Relaxed structures from a DFT study of Mo on Nb's site in Nb (Im-3m)

They can include metastable forms and reference structures, such as a clean host or a free molecule. Learned potentials proposed many of the starting structures, and made any amorphous part.

A periodic cell (MoNb215), relaxed in r2SCAN:
216
Lattice="-9.9131 9.9131 9.9131 9.9131 -9.9131 9.9131 9.9131 9.9131 -9.9131" pbc="T T T"
Nb 8.289 8.289 -8.289
Nb 6.613 6.613 -6.613
Nb 9.913 6.614 -6.614
Nb 6.614 9.913 -6.614
Nb 4.957 4.957 -4.957
Nb 8.26 4.959 -4.959
Nb 11.566 4.959 -4.959
Nb 4.959 8.26 -4.959
Nb 8.261 8.261 -4.963
Nb 4.959 11.566 -4.959
Nb 3.3 3.3 -3.3
Nb 6.606 3.304 -3.304
Nb 9.913 3.305 -3.305
Nb 13.22 3.304 -3.304
Nb 3.304 6.606 -3.304
Nb 6.609 6.609 -3.307
Nb 9.913 6.611 -3.309
Nb 3.305 9.913 -3.305
Nb 6.611 9.913 -3.309
Nb 3.304 13.22 -3.304
Nb 4.95 1.652 -1.652
Nb 8.261 1.653 -1.653
Nb 11.565 1.653 -1.653
Nb 14.876 1.652 -1.652
Nb 1.652 4.95 -1.652
Nb 4.954 4.954 -1.653
Nb 8.26 4.957 -1.653
Nb 11.566 4.957 -1.653
Nb 1.653 8.261 -1.653
Nb 4.957 8.26 -1.653
Nb 8.26 8.26 -1.652
Nb 1.653 11.565 -1.653
Nb 4.957 11.566 -1.653
Nb 1.652 14.876 -1.652
Nb 1.624 1.624 -1.624
Mo 0 0 0
Nb 3.314 0 0
Nb 6.61 0 0
Nb 9.913 0 0
Nb 13.216 0 0
Nb 16.512 0 0
Nb 0 3.314 0
Nb 3.299 3.299 0
Nb 6.604 3.302 0
Nb 9.913 3.305 0
Nb 13.222 3.302 0
Nb 0 6.61 0
Nb 3.302 6.604 0
Nb 6.608 6.608 0
Nb 9.913 6.609 0
Nb 0 9.913 0
Nb 3.305 9.913 0
Nb 6.609 9.913 0
Nb 0 13.216 0
Nb 3.302 13.222 0
Nb 0 16.512 0
Nb 1.624 -1.624 1.624
Nb -1.624 1.624 1.624
Nb 1.624 1.624 1.624
Nb 4.95 -1.652 1.652
Nb 8.261 -1.653 1.653
Nb 11.565 -1.653 1.653
Nb 14.876 -1.652 1.652
Nb 4.95 1.652 1.652
Nb 8.261 1.653 1.653
Nb 11.565 1.653 1.653
Nb 14.876 1.652 1.652
Nb -1.652 4.95 1.652
Nb 1.652 4.95 1.652
Nb 4.954 4.954 1.653
Nb 8.26 4.957 1.653
Nb 11.566 4.957 1.653
Nb -1.653 8.261 1.653
Nb 1.653 8.261 1.653
Nb 4.957 8.26 1.653
Nb 8.26 8.26 1.652
Nb -1.653 11.565 1.653
Nb 1.653 11.565 1.653
Nb 4.957 11.566 1.653
Nb -1.652 14.876 1.652
Nb 1.652 14.876 1.652
Nb 3.3 -3.3 3.3
Nb 6.606 -3.304 3.304
Nb 9.913 -3.305 3.305
Nb 13.22 -3.304 3.304
Nb 0 0 3.314
Nb 3.299 0 3.299
Nb 6.604 0 3.302
Nb 9.913 0 3.305
Nb 13.222 0 3.302
Nb -3.3 3.3 3.3
Nb 0 3.299 3.299
Nb 3.3 3.3 3.3
Nb 6.606 3.304 3.304
Nb 9.913 3.305 3.305
Nb 13.22 3.304 3.304
Nb -3.304 6.606 3.304
Nb 0 6.604 3.302
Nb 3.304 6.606 3.304
Nb 6.609 6.609 3.307
Nb 9.913 6.611 3.309
Nb -3.305 9.913 3.305
Nb 0 9.913 3.305
Nb 3.305 9.913 3.305
Nb 6.611 9.913 3.309
Nb -3.304 13.22 3.304
Nb 0 13.222 3.302
Nb 3.304 13.22 3.304
Nb 1.652 -1.652 4.95
Nb -1.652 1.652 4.95
Nb 1.652 1.652 4.95
Nb 4.957 -4.957 4.957
Nb 8.26 -4.959 4.959
Nb 11.566 -4.959 4.959
Nb 4.954 -1.653 4.954
Nb 8.26 -1.653 4.957
Nb 11.566 -1.653 4.957
Nb 4.954 1.653 4.954
Nb 8.26 1.653 4.957
Nb 11.566 1.653 4.957
Nb -4.957 4.957 4.957
Nb -1.653 4.954 4.954
Nb 1.653 4.954 4.954
Nb 4.957 4.957 4.957
Nb 8.26 4.959 4.959
Nb 11.566 4.959 4.959
Nb -4.959 8.26 4.959
Nb -1.653 8.26 4.957
Nb 1.653 8.26 4.957
Nb 4.959 8.26 4.959
Nb 8.261 8.261 4.963
Nb -4.959 11.566 4.959
Nb -1.653 11.566 4.957
Nb 1.653 11.566 4.957
Nb 4.959 11.566 4.959
Nb 6.613 -6.613 6.613
Nb 9.913 -6.614 6.614
Nb 3.304 -3.304 6.606
Nb 6.609 -3.307 6.609
Nb 9.913 -3.309 6.611
Nb 0 0 6.61
Nb 3.302 0 6.604
Nb 6.608 0 6.608
Nb 9.913 0 6.609
Nb -3.304 3.304 6.606
Nb 0 3.302 6.604
Nb 3.304 3.304 6.606
Nb 6.609 3.307 6.609
Nb 9.913 3.309 6.611
Nb -6.613 6.613 6.613
Nb -3.307 6.609 6.609
Nb 0 6.608 6.608
Nb 3.307 6.609 6.609
Nb 6.613 6.613 6.613
Nb 9.913 6.614 6.614
Nb -6.614 9.913 6.614
Nb -3.309 9.913 6.611
Nb 0 9.913 6.609
Nb 3.309 9.913 6.611
Nb 6.614 9.913 6.614
Nb 8.289 -8.289 8.289
Nb 4.959 -4.959 8.26
Nb 8.261 -4.963 8.261
Nb 1.653 -1.653 8.261
Nb 4.957 -1.653 8.26
Nb 8.26 -1.652 8.26
Nb -1.653 1.653 8.261
Nb 1.653 1.653 8.261
Nb 4.957 1.653 8.26
Nb 8.26 1.652 8.26
Nb -4.959 4.959 8.26
Nb -1.653 4.957 8.26
Nb 1.653 4.957 8.26
Nb 4.959 4.959 8.26
Nb 8.261 4.963 8.261
Nb -8.289 8.289 8.289
Nb -4.963 8.261 8.261
Nb -1.652 8.26 8.26
Nb 1.652 8.26 8.26
Nb 4.963 8.261 8.261
Nb 8.289 8.289 8.289
Nb 6.614 -6.614 9.913
Nb 3.305 -3.305 9.913
Nb 6.611 -3.309 9.913
Nb 0 0 9.913
Nb 3.305 0 9.913
Nb 6.609 0 9.913
Nb -3.305 3.305 9.913
Nb 0 3.305 9.913
Nb 3.305 3.305 9.913
Nb 6.611 3.309 9.913
Nb -6.614 6.614 9.913
Nb -3.309 6.611 9.913
Nb 0 6.609 9.913
Nb 3.309 6.611 9.913
Nb 6.614 6.614 9.913
Nb 4.959 -4.959 11.566
Nb 1.653 -1.653 11.565
Nb 4.957 -1.653 11.566
Nb -1.653 1.653 11.565
Nb 1.653 1.653 11.565
Nb 4.957 1.653 11.566
Nb -4.959 4.959 11.566
Nb -1.653 4.957 11.566
Nb 1.653 4.957 11.566
Nb 4.959 4.959 11.566
Nb 3.304 -3.304 13.22
Nb 0 0 13.216
Nb 3.302 0 13.222
Nb -3.304 3.304 13.22
Nb 0 3.302 13.222
Nb 3.304 3.304 13.22
Nb 1.652 -1.652 14.876
Nb -1.652 1.652 14.876
Nb 1.652 1.652 14.876
Nb 0 0 16.512
